Relaxed structures from a DFT study of one Rh atom on free-standing pristine graphene, at 4% biaxial tension

They can include metastable forms and reference structures, such as a clean host or a free molecule. Learned potentials proposed many of the starting structures, and made any amorphous part.

A slab (C72Rh, net moment 3 μB), relaxed in r2SCAN+rVV10:
73
Lattice="15.3176 0 0 -7.6588 13.2655 0 0 0 14" pbc="T T F"
C 1.291 0.762 6.142
C 3.839 0.755 6.149
C 14.051 0.773 6.143
C 0.012 1.5 6.142
C 2.564 1.494 6.147
C 0.01 2.968 6.146
C 2.562 2.966 6.147
C 5.113 2.962 6.15
C -1.268 3.704 6.149
C 1.286 3.703 6.147
C 3.837 3.7 6.148
C 1.283 5.174 6.148
C 3.834 5.17 6.148
C 6.389 5.17 6.149
C 0.007 5.911 6.15
C 2.558 5.907 6.148
C 5.11 5.905 6.147
C 2.557 7.38 6.147
C 5.108 7.374 6.142
C 1.281 8.119 6.15
C 3.829 8.112 6.142
C 6.387 8.1 6.141
C 3.819 9.583 6.142
C 6.384 9.573 6.131
C 5.096 10.316 6.131
C 7.682 11.822 6.134
C -6.358 12.556 6.143
C 6.395 12.566 6.134
C 6.389 0.753 6.153
C 8.94 0.753 6.155
C 11.491 0.755 6.158
C 5.113 1.49 6.151
C 7.663 1.49 6.154
C 10.215 1.492 6.155
C 12.771 1.497 6.152
C 7.665 2.963 6.153
C 10.218 2.964 6.153
C 12.771 2.966 6.152
C 6.389 3.699 6.151
C 8.942 3.7 6.153
C 11.494 3.702 6.153
C -1.268 5.174 6.151
C 8.944 5.171 6.153
C 11.496 5.173 6.153
C -2.545 5.911 6.153
C 7.667 5.907 6.151
C 10.22 5.909 6.154
C -2.543 7.383 6.154
C 0.007 7.383 6.151
C 7.666 7.376 6.151
C 10.223 7.381 6.155
C -3.821 8.12 6.155
C -1.269 8.121 6.153
C 8.947 8.118 6.158
C -3.818 9.594 6.155
C -1.269 9.595 6.153
C 1.28 9.594 6.152
C 8.959 9.586 6.164
C -5.094 10.33 6.159
C -2.544 10.332 6.154
C 0.004 10.333 6.153
C 2.553 10.328 6.152
C 7.672 10.328 6.151
C -5.092 11.81 6.153
C -2.543 11.806 6.153
C 0.005 11.807 6.154
C 2.555 11.809 6.158
C 5.106 11.81 6.151
C -3.819 12.545 6.152
C -1.27 12.544 6.153
C 1.279 12.545 6.155
C 3.82 12.553 6.163
Rh 6.393 11.082 7.869

A slab (C72Rh, net moment 3 μB), relaxed in r2SCAN+rVV10:
73
Lattice="15.3176 0 0 -7.6588 13.2655 0 0 0 14" pbc="T T F"
C 6.382 0.738 6.432
C 8.87 0.736 6.415
C 7.632 1.482 6.411
C 7.654 2.951 6.416
C 6.393 3.699 6.419
C 8.923 3.682 6.426
C 8.938 5.148 6.42
C 3.865 5.215 6.409
C 6.392 5.164 6.413
C 5.127 5.915 6.409
C 7.668 5.882 6.416
C 10.221 5.866 6.424
C 2.584 5.952 6.414
C -2.534 7.345 6.424
C 7.67 7.334 6.432
C 10.241 7.313 6.413
C 0.006 7.378 6.426
C 2.558 7.395 6.409
C 5.104 7.368 6.433
C 8.97 8.022 6.423
C -3.797 8.053 6.413
C -1.271 8.099 6.421
C 1.273 8.113 6.415
C 3.826 8.105 6.429
C -3.777 9.506 6.425
C -1.272 9.565 6.416
C 1.256 9.577 6.418
C -2.532 10.29 6.434
C -0.013 10.312 6.413
C -0.03 11.782 6.411
C -1.278 12.529 6.436
C 1.207 12.525 6.41
C 5.136 1.489 6.489
C 10.116 1.48 6.465
C 10.176 2.948 6.465
C 5.136 2.981 6.454
C 11.473 3.691 6.512
C 3.891 3.766 6.454
C 11.493 5.149 6.458
C -1.276 5.174 6.513
C 1.318 5.246 6.467
C -2.549 5.886 6.457
C 0.016 5.928 6.467
C 6.373 8.076 6.47
C 8.989 9.455 6.463
C 3.799 9.559 6.484
C -5.028 10.207 6.464
C 2.506 10.307 6.451
C -2.526 11.783 6.473
C 2.451 11.777 6.452
C 11.332 0.737 6.593
C 3.903 0.761 6.641
C 2.647 3.084 6.6
C 1.355 3.823 6.603
C 6.351 9.514 6.582
C 7.686 10.122 6.595
C 5.045 10.262 6.633
C -4.955 11.668 6.596
C -3.761 12.522 6.586
C 3.665 12.512 6.59
C 12.724 2.979 6.663
C -1.284 3.736 6.667
C 12.561 1.516 6.807
C 0.065 3.149 6.825
C 7.946 11.447 6.83
C 4.878 11.715 6.833
C -6.235 12.104 6.829
C 2.73 1.637 6.852
C 13.501 0.622 7.255
C 0.372 1.899 7.295
C 5.815 12.572 7.337
C 1.524 1.262 7.375
Rh -7.638 13.24 7.591

A slab (C72Rh, net moment 3 μB), relaxed in r2SCAN+rVV10:
73
Lattice="15.3176 0 0 -7.6588 13.2655 0 0 0 14" pbc="T T F"
C 1.292 0.753 6.134
C 0.004 1.496 6.134
C 2.569 1.486 6.145
C 0.001 2.969 6.145
C 2.559 2.958 6.145
C 1.28 3.696 6.145
C 3.831 3.69 6.149
C 1.278 5.164 6.149
C 3.83 5.162 6.15
C 2.554 5.899 6.15
C 5.105 5.896 6.15
C 2.552 7.37 6.15
C 5.103 7.366 6.148
C 7.656 7.366 6.149
C 3.826 8.103 6.148
C 6.379 8.102 6.146
C 3.825 9.576 6.146
C 6.377 9.57 6.14
C 2.549 10.315 6.149
C 5.098 10.308 6.14
C 7.656 10.297 6.141
C 5.087 11.779 6.141
C 7.652 11.77 6.131
C 6.365 12.513 6.131
C 3.836 0.741 6.154
C 6.384 0.737 6.155
C 8.932 0.737 6.154
C 11.482 0.74 6.158
C 14.033 0.741 6.151
C 5.108 1.475 6.154
C 7.657 1.475 6.155
C 10.206 1.476 6.156
C 12.746 1.484 6.164
C 7.657 2.949 6.154
C 10.209 2.949 6.156
C 5.107 2.95 6.152
C 12.758 2.951 6.159
C -1.278 3.693 6.154
C 6.381 3.686 6.152
C 8.932 3.687 6.155
C 11.483 3.688 6.157
C -1.278 5.163 6.154
C 6.382 5.159 6.151
C 8.933 5.159 6.153
C 11.486 5.161 6.155
C -2.556 5.898 6.155
C 0 5.899 6.152
C 7.656 5.895 6.151
C 10.21 5.896 6.154
C -2.554 7.37 6.155
C 0 7.371 6.152
C 10.212 7.368 6.153
C -3.83 8.105 6.154
C -1.277 8.107 6.154
C 1.275 8.107 6.151
C 8.935 8.103 6.151
C -3.827 9.578 6.156
C -1.275 9.579 6.155
C 1.275 9.579 6.151
C 8.934 9.572 6.151
C -5.102 10.315 6.158
C -2.552 10.317 6.156
C -0.001 10.317 6.154
C -5.09 11.782 6.164
C -2.549 11.79 6.157
C -0.001 11.791 6.154
C 2.548 11.79 6.151
C -6.377 12.525 6.151
C -3.825 12.526 6.159
C -1.276 12.528 6.155
C 1.273 12.529 6.154
C 3.821 12.525 6.151
Rh 7.653 13.259 7.869
